Relaxed point defects in Mg2TeSe (R3m)

Each is one defect in a periodic cell, named by the atoms that it adds and removes. Nearby atoms may have rearranged, and its site needn't be the most stable one. Unless it was free, the lattice is the bulk crystal's, which may come from another functional.

One Te vacancy (Mg32Se16Te15), relaxed in r2SCAN+rVV10:
63
Lattice="8.7358 -5.0436 -7.1566 0 10.0872 -7.1566 17.4716 10.0872 -7.1566" pbc="T T T"
Mg 24.012 13.863 -18.158
Te 15.346 6.48 -15.324
Te 19.597 6.48 -15.324
Te 13.285 10.051 -15.324
Te 21.658 10.051 -15.324
Te 15.41 13.731 -15.324
Te 19.533 13.731 -15.324
Mg 15.775 9.108 -14.37
Mg 19.168 9.108 -14.37
Mg 17.472 12.047 -14.37
Mg 8.736 5.044 -14.291
Mg 13.17 5.099 -14.305
Mg 17.472 5.077 -14.305
Mg 21.773 5.099 -14.305
Mg 11.001 8.856 -14.305
Mg 23.942 8.856 -14.305
Mg 13.132 12.592 -14.305
Mg 21.811 12.592 -14.305
Mg 15.303 16.306 -14.305
Mg 19.64 16.306 -14.305
Se 15.332 8.852 -11.788
Se 19.612 8.852 -11.788
Se 17.472 12.558 -11.788
Se 8.736 5.044 -11.719
Se 13.128 5.046 -11.726
Se 21.815 5.046 -11.726
Se 17.472 5.053 -11.727
Se 10.934 8.846 -11.726
Se 13.112 12.604 -11.727
Se 15.278 16.37 -11.726
Mg 10.931 3.776 -11.002
Mg 8.736 7.579 -11.002
Mg 13.147 7.59 -11.024
Mg 17.472 7.587 -10.971
Mg 21.796 7.59 -11.024
Mg 15.306 11.338 -10.971
Mg 19.637 11.338 -10.971
Mg 17.472 15.081 -11.024
Mg 15.305 3.798 -10.945
Mg 19.638 3.798 -10.945
Mg 10.941 11.355 -10.945
Mg 13.108 15.108 -10.945
Te 8.736 -0.034 -8.21
Te 6.536 3.773 -8.203
Te 10.936 3.773 -8.203
Te 17.472 7.547 -8.183
Te 4.339 7.582 -8.21
Te 8.736 7.584 -8.203
Te 13.133 7.582 -8.21
Te 15.272 11.357 -8.183
Mg 8.736 2.501 -7.16
Mg 6.534 6.315 -7.16
Mg 10.937 6.315 -7.16
Se 6.537 -1.241 -4.57
Se 4.359 2.517 -4.571
Se 8.736 2.526 -4.561
Se 2.194 6.282 -4.57
Se 6.556 6.302 -4.561
Se 10.916 6.302 -4.561
Mg 8.736 5.044 -4.033
Mg 6.53 1.268 -3.789
Mg 4.363 5.021 -3.789
Te 2.2 1.27 -1.027

One interstitial H atom (HMg24Se12Te12, charge +1), loosely relaxed in r2SCAN+rVV10:
49
Lattice="-8.7358 2.5218 -7.1566 -2.1839 -8.8263 -7.1566 -10.9197 1.2609 7.1566" pbc="T T T"
Se -10.936 -6.3 -11.681
Mg -10.925 -3.739 -11.016
Te -4.457 -7.406 -8.334
Te -8.781 -0.025 -8.276
Te -15.339 -3.77 -8.219
Te -10.941 -3.825 -8.242
Te -6.619 -3.721 -8.25
Mg -17.54 -5.008 -7.175
Mg -13.146 -5.04 -7.176
Mg -8.752 -5.033 -7.137
Mg -10.915 -1.329 -7.142
Mg -8.646 2.336 -7.022
Se -17.519 -4.997 -4.614
Se -13.119 -5.027 -4.605
Se -8.756 -5.039 -4.577
Se -4.389 -5.023 -4.585
Se -10.92 -1.268 -4.587
Se -19.669 -1.233 -4.606
Se -15.288 -1.236 -4.593
Se -6.568 -1.239 -4.589
Se -13.067 2.52 -4.508
Mg -15.325 -6.274 -4.059
Mg -10.938 -6.302 -3.887
Mg -17.477 -2.473 -3.876
Mg -13.118 -2.504 -3.871
Mg -4.383 -2.492 -3.862
Mg -6.572 -6.282 -3.837
Mg -8.739 -2.52 -3.847
Mg -10.915 1.22 -3.776
Mg -15.283 1.265 -3.819
Mg -6.543 1.261 -3.819
Te -11.036 -6.273 -1.078
H -13.637 -6.158 -1.076
Te -4.334 -2.564 -1.079
Te -13.118 -2.502 -1.088
Te -8.727 -2.506 -1.072
Te -10.85 1.241 -1.015
Te -15.285 1.287 -1.045
Te -6.368 1.261 -1.037
Mg -6.554 -3.772 0.003
Mg -10.924 -3.73 -0.004
Mg -15.348 -3.579 0.037
Mg -17.482 0.046 0.004
Mg -13.083 0.017 -0.013
Mg -8.616 0.014 -0.002
Mg -4.337 -0.156 0.137
Se -13.113 0.014 2.555
Se -8.704 0.011 2.562
Mg -10.904 -1.229 3.24

One interstitial H atom (HMg24Se12Te12, atomic moments summing to 0.6 μB), loosely relaxed in r2SCAN+rVV10:
49
Lattice="-8.7358 2.5218 -7.1566 -2.1839 -8.8263 -7.1566 -10.9197 1.2609 7.1566" pbc="T T T"
Se -10.961 -6.329 -11.726
Mg -10.919 -3.829 -10.986
Te -6.595 -3.81 -8.305
Te -15.302 -3.762 -8.227
Te -10.963 -3.845 -8.196
Te -4.332 -7.313 -8.11
Te -8.494 -0.1 -8.108
Mg -13.188 -5.128 -7.155
Mg -10.854 -1.247 -7.228
Mg -8.811 2.476 -7.158
Mg -8.751 -5.055 -7.128
Mg -17.488 -4.994 -7.123
Se -15.286 -1.26 -4.664
Se -10.922 -1.256 -4.653
Se -13.101 2.518 -4.651
Se -17.48 -5.062 -4.57
Se -13.095 -5.047 -4.598
Se -8.736 -5.044 -4.572
Se -19.676 -1.26 -4.571
Se -4.366 -5.115 -4.47
Se -6.613 -1.224 -4.47
Mg -4.345 -2.509 -4.114
Mg -13.096 -2.513 -3.98
Mg -15.276 1.262 -3.979
Mg -6.567 -6.338 -3.856
Mg -17.471 -2.522 -3.919
Mg -8.773 -2.517 -3.856
Mg -10.916 -6.303 -3.839
Mg -10.96 1.237 -3.846
Mg -6.591 1.284 -3.829
Mg -15.266 -6.245 -3.733
Te -12.973 -2.519 -1.189
Te -4.259 -2.459 -1.191
Te -15.221 1.372 -1.187
Te -8.726 -2.545 -1.07
Te -10.959 -6.327 -1.05
Te -11.159 1.123 -1.034
Te -6.627 1.251 -1.04
Mg -6.437 -3.715 -0.086
Mg -4.323 0.05 -0.07
Mg -10.886 -3.822 0.033
Mg -8.853 -0.031 0.001
Mg -15.265 -3.366 0.188
Mg -17.096 -0.194 0.189
Mg -13.586 -0.278 0.297
H -15.222 -1.222 0.929
Se -8.735 0.008 2.558
Se -12.982 0.069 2.745
Mg -10.857 -1.273 3.425

One interstitial H atom (HMg48Se24Te24, charge -1), relaxed in r2SCAN+rVV10:
97
Lattice="4.3679 -12.609 -7.1566 8.7358 -10.0872 7.1566 -10.9197 -11.3481 0" pbc="T T T"
Se -2.173 -23.938 -4.606
Se -4.34 -20.162 -4.598
Se -0.01 -20.18 -4.559
Se -2.152 -16.375 -4.621
Se 2.184 -16.394 -4.618
Se 6.555 -16.399 -4.579
Se 0.007 -12.602 -4.623
Se 4.377 -12.6 -4.615
Se 2.186 -8.814 -4.582
Mg -4.355 -25.213 -3.901
Mg -6.536 -21.418 -3.898
Mg -4.333 -17.64 -3.864
Mg -2.157 -13.864 -3.852
Mg 2.183 -13.872 -3.903
Mg -0.007 -25.206 -3.843
Mg -2.19 -21.438 -3.754
Mg 2.19 -21.423 -3.822
Mg 0.012 -17.646 -3.843
Mg 4.358 -17.615 -3.746
Mg 0.036 -10.109 -3.747
Te 6.638 -13.91 -1.152
Te 4.379 -9.995 -1.151
Te 2.196 -28.994 -1.057
Te 0.036 -25.198 -1.057
Te -0.017 -17.695 -1.058
Te 8.74 -17.651 -1.054
Te -4.335 -17.633 -1.074
Te -6.551 -13.865 -1.058
Te -2.185 -13.855 -1.064
Te 2.116 -13.916 -1.148
Te -4.307 -10.089 -1.055
Te 2.182 -6.301 -1.051
Te 4.393 -25.21 -1.036
Te -2.364 -21.55 -0.979
Te 2.166 -21.402 -1.04
Te 6.544 -21.377 -1.025
Te 10.927 -21.413 -1.049
Te 4.378 -17.437 -0.961
Te 0.206 -10.185 -0.961
Te -2.142 -6.336 -1.013
Te 0.019 -2.525 -1.046
Mg 4.395 -30.247 0
Mg -2.145 -26.476 0.011
Mg 2.209 -26.468 0.014
Mg 6.651 -26.422 -0.049
Mg -0.06 -22.654 -0.011
Mg 4.36 -22.674 0.001
Mg 8.729 -22.728 -0.043
Mg -2.197 -19 -0.015
Mg -6.53 -18.88 0.002
Mg 2.246 -18.851 -0.007
Mg 10.918 -18.899 0.018
Mg 6.509 -18.843 0.035
Mg -0.021 -15.162 -0.002
Mg -4.359 -15.12 0.003
Mg -6.512 -11.33 -0.011
Mg -2.081 -11.322 0.001
Mg -4.357 -7.569 0.026
Mg 0.036 -7.639 0.039
Mg -2.217 -3.767 -0.037
Mg 2.19 -3.792 0.021
Mg 4.38 -14.735 0.16
Mg 2.541 -11.544 0.164
Mg 6.212 -11.546 0.159
H 4.374 -12.602 0.914
Se 2.203 -26.475 2.58
Se 0.039 -22.697 2.563
Se 4.39 -22.687 2.572
Se -2.162 -18.886 2.561
Se 2.192 -18.93 2.569
Se 6.599 -18.937 2.609
Se -4.365 -15.124 2.573
Se 0.013 -15.12 2.571
Se 8.75 -15.129 2.581
Se -2.2 -11.336 2.575
Se 4.377 -7.557 2.573
Se -0.009 -7.519 2.614
Se 4.391 -15.231 2.671
Se 2.105 -11.28 2.674
Se 6.668 -11.283 2.661
Mg 4.387 -12.597 2.92
Mg 0.016 -27.737 3.324
Mg -2.133 -23.95 3.328
Mg 2.212 -23.949 3.309
Mg 0.007 -20.178 3.296
Mg 4.391 -20.162 3.32
Mg -4.337 -20.137 3.326
Mg -6.55 -16.384 3.322
Mg -2.172 -16.377 3.308
Mg 2.188 -16.418 3.326
Mg -0.024 -12.592 3.333
Mg 2.165 -8.783 3.349
Mg 6.581 -16.426 3.358
Te 4.408 -12.583 5.915
Te 0.028 -20.163 6.081
Te 2.206 -16.374 6.111
Mg -2.169 -21.426 7.133

One interstitial Li atom (LiMg24Se12Te12, charge -1), relaxed in r2SCAN+rVV10:
49
Lattice="-8.7358 2.5218 -7.1566 -2.1839 -8.8263 -7.1566 -10.9197 1.2609 7.1566" pbc="T T T"
Se -10.72 -6.191 -11.48
Mg -10.858 -3.714 -10.798
Te -4.333 -7.49 -8.404
Te -8.654 -0.003 -8.405
Te -6.597 -3.805 -8.169
Te -15.319 -3.785 -8.131
Te -10.884 -3.486 -8.026
Mg -17.588 -5.006 -7.169
Mg -13.008 -5.002 -7.215
Mg -8.828 -5.095 -7.129
Mg -4.399 -5.061 -7.134
Mg -15.297 -1.263 -7.09
Mg -6.585 -1.274 -7.131
Mg -10.882 -0.733 -6.825
Mg -9.189 2.263 -6.792
Se -13.064 -5.055 -4.634
Se -4.379 -5.126 -4.575
Se -17.473 -5.015 -4.603
Se -19.633 -1.274 -4.601
Se -6.627 -1.23 -4.572
Se -8.762 -5.057 -4.529
Se -15.283 -1.257 -4.526
Se -10.95 -1.392 -4.354
Se -13.236 2.56 -4.352
Mg -10.876 1.288 -4.261
Mg -15.273 -6.21 -4.021
Mg -4.495 -2.596 -3.979
Mg -6.611 -6.295 -3.76
Mg -13.132 -2.59 -3.772
Mg -8.755 -2.576 -3.757
Mg -17.471 -2.52 -3.804
Mg -15.367 1.271 -3.771
Mg -10.933 -6.309 -3.722
Mg -6.46 1.28 -3.64
Li -2.189 -1.261 -2.063
Te -4.429 -2.557 -1.192
Te -10.816 1.326 -1.2
Te -13.127 -2.516 -0.981
Te -8.755 -2.541 -0.972
Te -15.299 1.245 -0.981
Te -11.166 -6.442 -0.949
Te -6.276 1.145 -0.867
Mg -12.979 0.077 -0.09
Mg -8.655 0.07 -0.057
Mg -10.949 -3.896 -0.01
Mg -3.891 -0.233 0.335
Se -13.13 -0.012 2.544
Se -8.73 0.045 2.523
Mg -10.835 -1.291 3.135

One interstitial Li atom (LiMg48Se24Te24, charge +1), relaxed in r2SCAN+rVV10:
97
Lattice="4.3679 -12.609 -7.1566 8.7358 -10.0872 7.1566 -10.9197 -11.3481 0" pbc="T T T"
Mg -6.495 -23.922 -7.102
Se -2.189 -23.953 -4.57
Se -4.365 -20.174 -4.571
Se -0.008 -20.176 -4.572
Se -2.18 -16.389 -4.575
Se 2.181 -16.389 -4.567
Se 6.539 -16.377 -4.573
Se 0.001 -12.611 -4.566
Se 4.369 -12.606 -4.559
Se 2.192 -8.842 -4.574
Mg -4.36 -25.207 -3.817
Mg -0.005 -25.214 -3.84
Mg -6.537 -21.431 -3.817
Mg -2.187 -21.436 -3.826
Mg 2.176 -21.435 -3.844
Mg -4.365 -17.654 -3.834
Mg -0.005 -17.662 -3.832
Mg 4.366 -17.657 -3.833
Mg -2.19 -13.871 -3.828
Mg 2.184 -13.869 -3.824
Mg -0.003 -10.085 -3.832
Te 2.193 -29.01 -1.058
Te 0.001 -25.225 -1.057
Te 4.369 -25.215 -1.06
Te 2.187 -21.433 -1.064
Te 6.535 -21.43 -1.073
Te 10.918 -21.431 -1.066
Te 4.368 -17.66 -1.057
Te 8.737 -17.673 -1.063
Te -4.369 -17.648 -1.055
Te 0.008 -17.647 -1.055
Te -6.562 -13.863 -1.06
Te -2.189 -13.868 -1.054
Te -4.371 -10.091 -1.057
Te -0.009 -10.085 -1.057
Te -2.194 -6.324 -1.066
Te 2.165 -6.296 -1.064
Te -2.187 -21.438 -1.035
Te 2.181 -13.869 -1.048
Te 6.554 -13.87 -1.03
Te 4.367 -10.087 -1.031
Mg 4.378 -30.255 0.024
Mg 0.007 -30.212 0.033
Mg 2.185 -26.482 0.008
Mg 6.499 -26.507 0.036
Mg 0.012 -22.701 -0.003
Mg 4.357 -22.697 0.015
Mg -6.561 -18.896 -0.007
Mg -2.179 -18.901 -0.002
Mg 2.183 -18.917 0.012
Mg 6.547 -18.914 0.015
Mg -8.693 -15.153 0.034
Mg -4.373 -15.126 0.01
Mg -0.009 -15.128 0.014
Mg 4.361 -15.142 0.003
Mg 8.746 -15.148 -0.004
Mg -6.545 -11.346 0.024
Mg -2.191 -11.349 0.015
Mg 2.168 -11.346 0.003
Mg 6.552 -11.348 0.009
Mg -4.377 -7.581 0.024
Mg -0.005 -7.57 0.014
Mg 8.676 -22.665 0.051
Mg -2.188 -3.847 0.051
Se 2.191 -26.485 2.571
Se 0.025 -22.694 2.568
Se 4.374 -22.698 2.576
Se -2.169 -18.895 2.569
Se 2.187 -18.919 2.577
Se 6.554 -18.921 2.576
Se 4.362 -15.155 2.572
Se 8.745 -15.161 2.565
Se -4.373 -15.125 2.575
Se -0.002 -15.127 2.579
Se -2.195 -11.345 2.578
Se 2.157 -11.339 2.571
Se 6.551 -11.348 2.632
Se -0.009 -7.56 2.574
Se 4.347 -7.542 2.562
Mg 0.02 -27.753 3.31
Mg -2.094 -24.012 3.253
Mg 2.204 -23.968 3.313
Mg 0.01 -20.17 3.308
Mg 4.369 -20.18 3.318
Mg -4.371 -20.069 3.253
Mg -6.556 -16.368 3.311
Mg -2.187 -16.37 3.313
Mg 2.167 -16.404 3.312
Mg 6.552 -16.408 3.308
Mg 4.274 -12.66 3.256
Mg -0.026 -12.61 3.312
Mg 2.168 -8.815 3.303
Li 6.546 -11.353 5.17
Te 0.016 -20.163 6.093
Te 2.192 -16.39 6.097
Te 4.356 -12.614 6.092
Te 8.739 -12.611 6.092

One interstitial Ag atom (AgMg24Se12Te12, charge -1), relaxed in r2SCAN+rVV10:
49
Lattice="-8.7358 2.5218 -7.1566 -2.1839 -8.8263 -7.1566 -10.9197 1.2609 7.1566" pbc="T T T"
Mg -10.844 -6.258 -14.172
Se -10.707 -6.18 -11.624
Mg -10.851 -3.721 -10.946
Te -4.36 -7.474 -8.35
Te -8.655 -0.032 -8.348
Te -6.559 -3.783 -8.202
Te -10.909 -3.733 -8.171
Te -15.269 -3.754 -8.148
Mg -13.076 -5.135 -7.246
Mg -17.47 -5.034 -7.171
Mg -4.387 -5.051 -7.113
Mg -8.742 -5.044 -7.144
Mg -6.57 -1.269 -7.113
Mg -15.272 -1.25 -7.064
Mg -10.93 -1.288 -6.941
Se -13.097 -5.109 -4.669
Se -4.364 -5.081 -4.565
Se -17.434 -5.023 -4.613
Se -8.718 -5.031 -4.581
Se -19.62 -1.238 -4.612
Se -6.583 -1.237 -4.564
Se -15.281 -1.256 -4.511
Mg -10.928 1.258 -4.49
Se -10.95 -1.49 -4.4
Se -13.321 2.612 -4.4
Mg -15.275 -6.322 -3.941
Mg -10.905 -6.295 -3.885
Mg -4.399 -2.539 -3.925
Mg -6.583 -6.269 -3.765
Mg -13.144 -2.642 -3.792
Mg -8.721 -2.563 -3.763
Mg -17.47 -2.521 -3.834
Mg -15.415 1.288 -3.791
Mg -6.464 1.292 -3.791
Te -10.911 1.27 -1.354
Te -4.447 -2.564 -1.171
Te -10.907 -6.297 -1.104
Te -13.127 -2.537 -1.013
Te -8.704 -2.516 -0.991
Te -15.314 1.25 -1.011
Te -6.508 1.25 -1.017
Mg -13.014 0.052 -0.101
Mg -8.805 0.074 -0.09
Mg -10.911 -3.786 -0.013
Ag -2.161 -1.242 -0.011
Mg -4.404 0.009 0.215
Se -13.125 -0.011 2.485
Se -8.792 0.041 2.487
Mg -10.929 -1.24 3.216

One interstitial Ag atom (AgMg48Se24Te24, charge +1), relaxed in r2SCAN+rVV10:
97
Lattice="4.3679 -12.609 -7.1566 8.7358 -10.0872 7.1566 -10.9197 -11.3481 0" pbc="T T T"
Se -2.163 -23.952 -4.576
Se -4.351 -20.16 -4.572
Se 0.008 -20.173 -4.566
Se -2.178 -16.387 -4.565
Se 2.183 -16.405 -4.566
Se 6.555 -16.41 -4.576
Se -0.016 -12.601 -4.566
Se 4.369 -12.607 -4.563
Se 2.17 -8.813 -4.571
Mg -4.294 -25.259 -3.878
Mg -6.55 -21.349 -3.875
Mg 2.115 -13.907 -3.859
Mg 0.018 -25.221 -3.832
Mg -2.169 -21.428 -3.844
Mg 2.185 -21.438 -3.821
Mg -0.008 -17.659 -3.831
Mg 4.367 -17.67 -3.84
Mg -4.361 -17.635 -3.833
Mg -2.2 -13.87 -3.833
Mg -0.018 -10.077 -3.842
Ag 4.387 -12.599 -1.804
Te -2.178 -21.439 -1.062
Te 4.364 -17.668 -1.06
Te -0.006 -10.079 -1.064
Te 2.183 -28.997 -1.026
Te 0.024 -25.204 -1.047
Te 4.384 -25.214 -1.041
Te 2.185 -21.436 -1.04
Te 6.548 -21.436 -1.039
Te 10.912 -21.439 -1.035
Te 0.001 -17.672 -1.044
Te 8.727 -17.659 -1.031
Te -4.338 -17.639 -1.044
Te -6.554 -13.869 -1.047
Te -2.19 -13.853 -1.047
Te 2.087 -13.925 -1.017
Te 6.666 -13.944 -1.034
Te -4.361 -10.08 -1.045
Te 4.367 -9.954 -1.03
Te -2.18 -6.305 -1.041
Te 2.177 -6.306 -1.033
Te -0.006 -2.523 -1.036
Mg 4.38 -30.249 0.015
Mg 2.208 -26.473 0.029
Mg 6.562 -26.476 0.026
Mg -4.336 -22.683 0.027
Mg 0.005 -22.687 0.034
Mg 4.365 -22.697 0.031
Mg 8.725 -22.701 0.024
Mg -2.181 -18.929 0.038
Mg 2.185 -18.924 0.036
Mg 6.542 -18.921 0.033
Mg 10.922 -18.916 0.018
Mg 4.375 -15.183 0.038
Mg -4.372 -15.113 0.029
Mg -6.538 -11.347 0.012
Mg -2.186 -11.335 0.032
Mg 2.146 -11.316 0.04
Mg -4.364 -7.563 0.027
Mg -0.007 -7.567 0.032
Mg -2.19 -3.787 0.024
Mg 2.184 -3.775 0.013
Mg -2.033 -26.545 0.108
Mg -6.534 -18.75 0.108
Mg -0.135 -15.21 0.1
Se 2.191 -26.471 2.593
Se -0.004 -22.689 2.595
Se 4.363 -22.693 2.594
Se -2.185 -18.919 2.598
Se 2.18 -18.914 2.595
Se 6.54 -18.907 2.591
Se -4.364 -15.131 2.593
Se -0.009 -15.138 2.63
Se 4.37 -15.128 2.584
Se 8.746 -15.127 2.637
Se 6.545 -11.353 2.578
Se -2.177 -11.346 2.592
Se 2.19 -11.349 2.585
Se 0.001 -7.575 2.592
Se 4.372 -7.559 2.637
Mg 0.023 -27.73 3.344
Mg -2.18 -23.941 3.334
Mg 2.182 -23.949 3.327
Mg -4.358 -20.182 3.337
Mg 0 -20.173 3.336
Mg 4.361 -20.175 3.331
Mg -6.539 -16.379 3.348
Mg 2.188 -16.401 3.334
Mg 6.548 -16.395 3.338
Mg -0.001 -12.604 3.339
Mg 4.367 -12.611 3.332
Mg 2.177 -8.829 3.341
Mg -2.197 -16.404 3.357
Te 0.009 -20.167 6.123
Te 2.195 -16.384 6.112
Te 4.375 -12.606 6.109
Mg -2.18 -21.43 7.132

One interstitial Ag atom (AgMg48Se24Te24, atomic moments summing to 0.4 μB), relaxed in r2SCAN+rVV10:
97
Lattice="4.3679 -12.609 -7.1566 8.7358 -10.0872 7.1566 -10.9197 -11.3481 0" pbc="T T T"
Mg -6.415 -23.883 -7.099
Se -2.151 -23.979 -4.595
Se -4.357 -20.152 -4.599
Se -0.025 -20.218 -4.6
Se -2.193 -16.393 -4.558
Se 6.551 -16.411 -4.553
Se 2.178 -8.83 -4.56
Se 2.176 -16.56 -4.531
Se -0.146 -12.539 -4.529
Se 4.496 -12.545 -4.545
Mg 2.172 -13.883 -4.256
Mg -2.203 -21.463 -3.853
Mg 2.174 -21.451 -3.858
Mg -4.322 -25.225 -3.823
Mg 0.021 -25.234 -3.847
Mg -6.525 -21.407 -3.826
Mg -0.032 -17.717 -3.816
Mg 4.381 -17.717 -3.815
Mg -4.381 -17.647 -3.839
Mg -2.252 -13.865 -3.811
Mg -0.04 -10.052 -3.814
Te 2.173 -13.883 -1.306
Te 2.193 -29.003 -1.077
Te -0.009 -25.229 -1.064
Te 4.36 -25.223 -1.072
Te -2.199 -21.442 -1.071
Te 2.164 -21.439 -1.077
Te 6.494 -21.416 -1.113
Te 10.915 -21.363 -1.101
Te -4.387 -17.668 -1.058
Te 8.74 -17.668 -1.062
Te -6.56 -13.885 -1.062
Te -4.353 -10.107 -1.079
Te 4.357 -10.095 -1.052
Te -2.187 -6.369 -1.114
Te 2.174 -6.307 -1.066
Te -0.019 -17.661 -1.043
Te 4.366 -17.657 -1.045
Te -2.198 -13.894 -1.037
Te 6.549 -13.885 -1.047
Te 0.005 -10.101 -1.043
Mg 0.06 -15.103 -0.06
Mg 4.293 -15.097 -0.072
Mg 2.183 -11.442 -0.067
Mg 0.008 -30.213 0.046
Mg 4.383 -30.242 -0.002
Mg 2.176 -26.481 -0.001
Mg 6.502 -26.501 0.047
Ag 10.921 -23.96 -0.01
Mg -0.014 -22.702 -0.013
Mg 4.338 -22.701 -0.003
Mg -2.197 -18.922 0.002
Mg 2.176 -18.918 -0.009
Mg 6.545 -18.908 0.008
Mg -4.376 -15.151 0.017
Mg 8.727 -15.145 0
Mg -6.525 -11.365 0.002
Mg -2.178 -11.367 0.004
Mg 6.542 -11.358 -0.006
Mg -4.379 -7.592 -0.004
Mg 0.004 -7.587 0.009
Mg 4.35 -7.58 0.003
Mg 8.6 -22.63 0.08
Mg -2.193 -3.938 0.078
Mg 2.219 -3.818 0.054
Se 0.014 -15.131 2.523
Se 4.344 -15.122 2.507
Se 2.181 -11.384 2.512
Se 2.17 -26.484 2.565
Se -0.014 -22.691 2.551
Se 4.317 -22.702 2.56
Se -2.18 -18.918 2.563
Se 2.188 -18.91 2.556
Se 6.529 -18.896 2.564
Se -4.367 -15.148 2.579
Se 8.727 -15.137 2.561
Se -2.174 -11.363 2.57
Se 6.545 -11.352 2.572
Se 0.003 -7.606 2.566
Se 4.36 -7.578 2.564
Mg -0.013 -27.739 3.309
Mg -2.187 -23.964 3.266
Mg 2.151 -23.964 3.307
Mg -4.368 -20.173 3.269
Mg 0.008 -20.17 3.271
Mg 4.361 -20.18 3.297
Mg -6.546 -16.411 3.313
Mg -2.166 -16.392 3.284
Mg 2.184 -16.386 3.285
Mg 6.52 -16.375 3.258
Mg 0.009 -12.625 3.294
Mg 4.353 -12.623 3.261
Mg 2.185 -8.871 3.259
Te 4.297 -12.649 6.047
Te 0.069 -20.144 6.051
Te 2.197 -16.383 6.075
Te 8.799 -12.652 6.053

One interstitial Cu atom (CuMg24Se12Te12, charge -1), relaxed in r2SCAN+rVV10:
49
Lattice="-8.7358 2.5218 -7.1566 -2.1839 -8.8263 -7.1566 -10.9197 1.2609 7.1566" pbc="T T T"
Se -10.96 -6.254 -11.693
Mg -10.839 -3.735 -10.884
Te -15.286 -3.745 -8.459
Te -4.378 -7.513 -8.3
Te -6.545 -3.775 -8.293
Te -8.74 0.028 -8.15
Te -10.851 -3.784 -8.105
Cu -6.53 -6.266 -7.24
Mg -17.399 -4.964 -7.242
Mg -13.18 -4.932 -7.203
Mg -15.256 -1.329 -7.195
Mg -2.256 -8.778 -7.096
Mg -6.573 -1.302 -7.095
Mg -10.933 -1.242 -7.095
Mg -8.712 -5.039 -6.89
Mg -4.364 -5.009 -6.914
Se -17.498 -5.021 -4.656
Mg -6.548 -6.276 -4.623
Se -13.158 -4.972 -4.621
Se -15.287 -1.285 -4.613
Se -19.627 -1.209 -4.561
Se -6.556 -1.277 -4.536
Se -10.915 -1.232 -4.522
Se -8.917 -4.945 -4.363
Se -4.18 -4.902 -4.387
Se -13.126 2.359 -4.354
Mg -15.308 -6.244 -3.908
Mg -17.465 -2.513 -3.901
Mg -6.581 1.273 -3.91
Mg -11.036 -6.246 -3.76
Mg -13.109 -2.488 -3.808
Mg -15.324 1.19 -3.756
Mg -8.768 -2.471 -3.723
Mg -4.314 -2.426 -3.722
Mg -10.908 1.246 -3.719
Te -6.526 1.295 -1.136
Te -10.972 -6.272 -0.978
Te -13.144 -2.509 -1.024
Te -15.318 1.254 -0.976
Te -8.713 -2.449 -0.947
Te -4.357 -2.413 -0.942
Te -10.874 1.291 -0.944
Mg -10.928 -3.724 0.032
Mg -13.09 0.017 0.032
Mg -8.657 0.076 0.108
Mg -4.358 0.067 0.278
Se -13.077 0.055 2.596
Se -8.723 0.042 2.668
Mg -10.917 -1.22 3.366

One interstitial Cu atom (CuMg24Se12Te12, atomic moments summing to 0.4 μB), relaxed in r2SCAN+rVV10:
49
Lattice="-8.7358 2.5218 -7.1566 -2.1839 -8.8263 -7.1566 -10.9197 1.2609 7.1566" pbc="T T T"
Mg -10.937 -6.275 -14.208
Se -10.93 -6.265 -11.659
Mg -10.872 -3.735 -10.929
Te -15.318 -3.765 -8.454
Te -4.387 -7.531 -8.21
Te -6.562 -3.768 -8.21
Te -10.936 -3.743 -8.157
Te -8.732 0.033 -8.146
Cu -6.549 -6.272 -7.346
Mg -17.43 -4.985 -7.215
Mg -13.207 -4.947 -7.18
Mg -15.284 -1.346 -7.179
Mg -10.914 -1.228 -7.086
Mg -6.56 -1.244 -7.052
Mg -8.824 -4.97 -6.983
Se -17.477 -5.014 -4.618
Se -13.153 -4.987 -4.596
Se -15.292 -1.28 -4.595
Se -8.867 -4.95 -4.451
Se -4.252 -4.945 -4.495
Se -19.632 -1.215 -4.537
Se -10.912 -1.226 -4.527
Se -6.549 -1.244 -4.503
Se -13.114 2.411 -4.451
Mg -6.561 -6.277 -4.402
Mg -15.304 -6.255 -3.859
Mg -17.466 -2.51 -3.859
Mg -6.544 1.296 -3.857
Mg -11.004 -6.249 -3.77
Mg -13.103 -2.487 -3.829
Mg -4.329 -2.457 -3.773
Mg -15.309 1.213 -3.771
Mg -8.755 -2.463 -3.737
Mg -10.905 1.261 -3.739
Te -6.528 1.304 -1.051
Te -10.968 -6.259 -0.986
Te -13.076 -2.468 -1.05
Te -4.367 -2.51 -1.001
Te -8.704 -2.449 -0.963
Te -15.3 1.247 -0.989
Te -10.867 1.304 -0.967
Mg -15.195 -3.696 0.129
Mg -10.901 -3.726 0.053
Mg -13.071 0.043 0.053
Mg -8.702 0.052 0.137
Mg -4.372 -0.068 0.174
Se -13.08 0.047 2.62
Se -8.723 0.041 2.684
Mg -10.912 -1.224 3.375
